Relaxed crystal structures

Ce3CoGe3 (Imm2), relaxed in r2SCAN:
{"group": "Imm2", "cell": {"a": 4.224, "b": 4.218, "c": 18.152}, "sites": [["Ce", "2a", 0, 0, 0], ["Ce", "2a", 0, 0, 0.3628], ["Ce", "2b", 0, 0.5, 0.1739], ["Co", "2b", 0, 0.5, 0.6043], ["Ge", "2a", 0, 0, 0.5421], ["Ge", "2a", 0, 0, 0.821], ["Ge", "2b", 0, 0.5, 0.732]]}

Ba2RhGe (R3m), relaxed in r2SCAN:
{"group": "R3m", "cell": {"a": 4.41, "c": 26.909}, "sites": [["Ba", "3a", 0, 0, 0], ["Ba", "3a", 0, 0, 0.1584], ["Rh", "3a", 0, 0, 0.4125], ["Ge", "3a", 0, 0, 0.7459]]}

Ba2RhGe (P21/m), relaxed in r2SCAN:
{"group": "P2_1/m", "cell": {"a": 9.971, "b": 4.584, "c": 6.083, "beta": 115.06}, "sites": [["Ba", "2e", 0.945, 0.25, 0.7238], ["Ba", "2e", 0.4125, 0.25, 0.6911], ["Rh", "2e", 0.2746, 0.25, 0.0846], ["Ge", "2e", 0.7684, 0.25, 0.0804]]}

Ca3Pd20Ge6 (Fm-3m), relaxed in r2SCAN:
{"group": "Fm-3m", "cell": {"a": 12.423}, "sites": [["Ca", "4a", 0, 0, 0], ["Ca", "8c", 0.25, 0.25, 0.25], ["Pd", "32f", 0.3831, 0.3831, 0.3831], ["Pd", "48h", 0, 0.1737, 0.1737], ["Ge", "24e", 0.2678, 0, 0]]}

Pd20Au3Ge6 (Fm-3m), relaxed in r2SCAN:
{"group": "Fm-3m", "cell": {"a": 12.26}, "sites": [["Au", "4a", 0, 0, 0], ["Au", "8c", 0.25, 0.25, 0.25], ["Pd", "32f", 0.3764, 0.3764, 0.3764], ["Pd", "48h", 0, 0.1702, 0.1702], ["Ge", "24e", 0.2763, 0, 0]]}
